Computed properties of Mn2Ni3Zn (P-3m1)

Mn2Ni3Zn was built from Mn2Co3Ga (P-3m1; itself a constructed crystal) by replacing Ga by Zn, then replacing Co by Ni.

VASP relaxed the cell in r2SCAN, with PBE PAW potentials (Mn_pv, Ni, Zn), a 500 eV cutoff, Gaussian smearing of 0.1 eV. A copy was also relaxed with PBEsol (VASP), the machine-learned potential PET-OMat-S and BEEF-vdW (VASP).

Computing times, on virtual CPUs of a shared Intel Xeon server
Method | k-points | One run
r2SCAN (VASP) | 9×9×3 | not given
PBEsol (VASP) | 9×9×3 | not given
BEEF-vdW (VASP) | 9×9×3 | not given
PET-OMat-S | n/a | under 1 s on 1 CPU
PBEsol+DMFT (w2dynamics) | 10×10×4 | 12 min on 16 CPUs
One run is the wall time to compute the 12-atom cell from scratch, at fixed geometry with those k-points, plus any analysis of its bands, orbitals and charges, which differs between methods. DMFT's k-points and times are for primitive cells, which can have fewer atoms, and one run covers its bands and all the iterations of its loop.

r2SCAN tends to overstate a metal's moments. The formation energy's elemental references include antiferromagnetic fcc Mn. BEEF-vdW is a GGA with nonlocal correlation for dispersion forces, fitted with surface chemistry in mind. The density of states is a broadened average over interpolated bands, and can be 20% or more from the value at the Fermi level itself. The spins were started parallel, and another order may lie lower.

data_Mn2Ni3Zn
_symmetry_space_group_name_H-M 'P-3m1'
_symmetry_Int_Tables_number 164
_cell_length_a 4.09
_cell_length_b 4.09
_cell_length_c 10.018
_cell_angle_alpha 90
_cell_angle_beta 90
_cell_angle_gamma 120
loop_
_atom_site_label
_atom_site_fract_x
_atom_site_fract_y
_atom_site_fract_z
Mn1 0 0 0
Mn2 0 0 0.5
Mn3 0.3333 0.6667 0.1701
Ni1 0 0 0.2498
Ni2 0.3333 0.6667 0.4181
Ni3 0.6667 0.3333 0.0818
Zn1 0.6667 0.3333 0.3336

Property | r2SCAN | PBEsol | PET-OMat-S | BEEF-vdW
Formation energy (eV/atom) | −0.294 | −0.078 | −0.142 | −0.154
Spin moment per atom (μB) | 1.62 | 1.43 | n/a | 1.49
Volume per atom (Å³) | 12.09 | 11.63 | 12.11 | 12.46
Bulk modulus (GPa) | n/a | n/a | 165 | n/a
Density of states within 0.4 eV of E_F (states/eV per atom) | 0.40 | 0.67 | n/a | 0.60

It has no band gap in r2SCAN, and the states at the Fermi level are mainly Ni d. Dynamical mean-field theory (PBEsol+DMFT in w2dynamics; U = 6 eV and J = 0.76 eV on Mn d; U = 8.5 eV and J = 0.93 eV on Ni d) describes the paramagnet at 600 K. Such results depend on U and J. The paramagnet is a bad metal, in which d electrons of Mn scatter too strongly to form quasiparticles, so it has no mass enhancement. It has unscreened d moments of up to 3.6 μB.

At 0 K, PET-OMat-S finds no imaginary vibration in a supercell of 48 atoms.